Relaxed crystal structures

Bi2SnS4 (R-3m), relaxed in HSE06+D3:
{"group": "R-3m", "cell": {"a": 3.99, "c": 37.214}, "sites": [["Bi", "6c", 0, 0, 0.4281], ["Sn", "3a", 0, 0, 0], ["S", "6c", 0, 0, 0.1324], ["S", "6c", 0, 0, 0.2883]]}
